Relaxed structures: Fm-3m NdSe(100) on Pm-3m BaZrO3(100)

1 cell of NdSe(100) on 1 of BaZrO3(100), with [01-1] along [010]; the film is strained by −0.4% and −0.4% in the plane and +0.3% along its normal. The learned potential PET-MAD placed the film on the substrate, for up to three pairs of terminations. DFT then relaxed up to 6 Å on each side of the interface, with the rest of the substrate held and the rest of the film rigid, and the same atoms of each slab alone.

The interface (5 Ba, 4 Nd, 15 O, 4 Se and 5 Zr atoms), relaxed in r2SCAN+rVV10:
33
Lattice="4.1947 0 0 0 4.1947 0 0 0 44.8" pbc="T T F"
O 2.089 2.092 7.025
Ba 0.007 0.002 7.175
Zr 2.098 2.097 9.066
O 4.193 2.091 9.092
O 2.095 4.192 9.092
O 2.097 2.096 11.217
Ba 0 4.194 11.24
O 2.097 0 13.307
O 0 2.097 13.307
Zr 2.097 2.097 13.307
Ba 0 0 15.404
O 2.097 2.097 15.404
O 2.097 0 17.501
O 0 2.097 17.501
Zr 2.097 2.097 17.501
Ba 0 0 19.599
O 2.097 2.097 19.599
O 0 2.096 21.731
Zr 2.098 2.097 21.69
O 2.098 4.194 21.731
Ba 0 0.002 23.735
O 2.098 2.096 23.824
Zr 2.098 2.098 25.879
O 2.1 0 26.037
O 0.001 2.093 26.037
Nd 4.194 0.013 27.86
Se 2.097 2.108 28.617
Se 0 0.009 31.146
Nd 2.097 2.106 31.559
Nd 0 0.008 34.402
Se 2.097 2.106 34.362
Nd 2.096 2.11 37.278
Se 0 0.013 37.602

The strained slab of Fm-3m NdSe(100) alone (4 Nd and 4 Se atoms), relaxed in r2SCAN+rVV10:
8
Lattice="4.1947 0 0 0 4.1947 0 0 0 23.04" pbc="T T F"
Se 2.091 2.104 6.909
Nd 4.189 0.006 7.331
Nd 2.093 2.103 10.01
Se 4.191 0.006 10.149
Se 2.097 2.104 13.016
Nd 4.194 0.006 13.056
Nd 2.095 2.108 15.931
Se 4.194 0.011 16.256

The interface (5 Ba, 4 Nd, 15 O, 4 Se and 5 Zr atoms), relaxed in r2SCAN+rVV10:
33
Lattice="4.1947 0 0 0 4.1947 0 0 0 44.8" pbc="T T F"
O 0.002 2.095 6.958
Zr 2.095 2.093 6.986
O 2.101 4.192 6.959
Ba 4.193 4.192 8.893
O 2.1 2.096 8.969
O 0.001 2.095 11.079
Zr 2.095 2.096 11.089
O 2.1 4.194 11.081
Ba 0 0 13.164
O 2.097 2.097 13.164
O 2.097 0 15.261
O 0 2.097 15.261
Zr 2.097 2.097 15.261
Ba 0 0 17.358
O 2.097 2.097 17.358
O 2.097 0 19.456
O 0 2.097 19.456
Zr 2.097 2.097 19.456
Ba 0 0 21.524
O 2.098 2.097 21.553
O 2.099 0 23.624
O 0.001 2.098 23.625
Zr 2.098 2.098 23.676
Ba 0.001 0 25.523
O 2.099 2.097 25.791
Nd 2.101 2.097 28.309
Se 0.004 4.194 28.566
Se 2.103 2.096 31.375
Nd 0.005 4.193 31.535
Nd 2.103 2.096 34.433
Se 0.006 4.194 34.392
Nd 0.005 0.003 37.308
Se 2.103 2.1 37.632
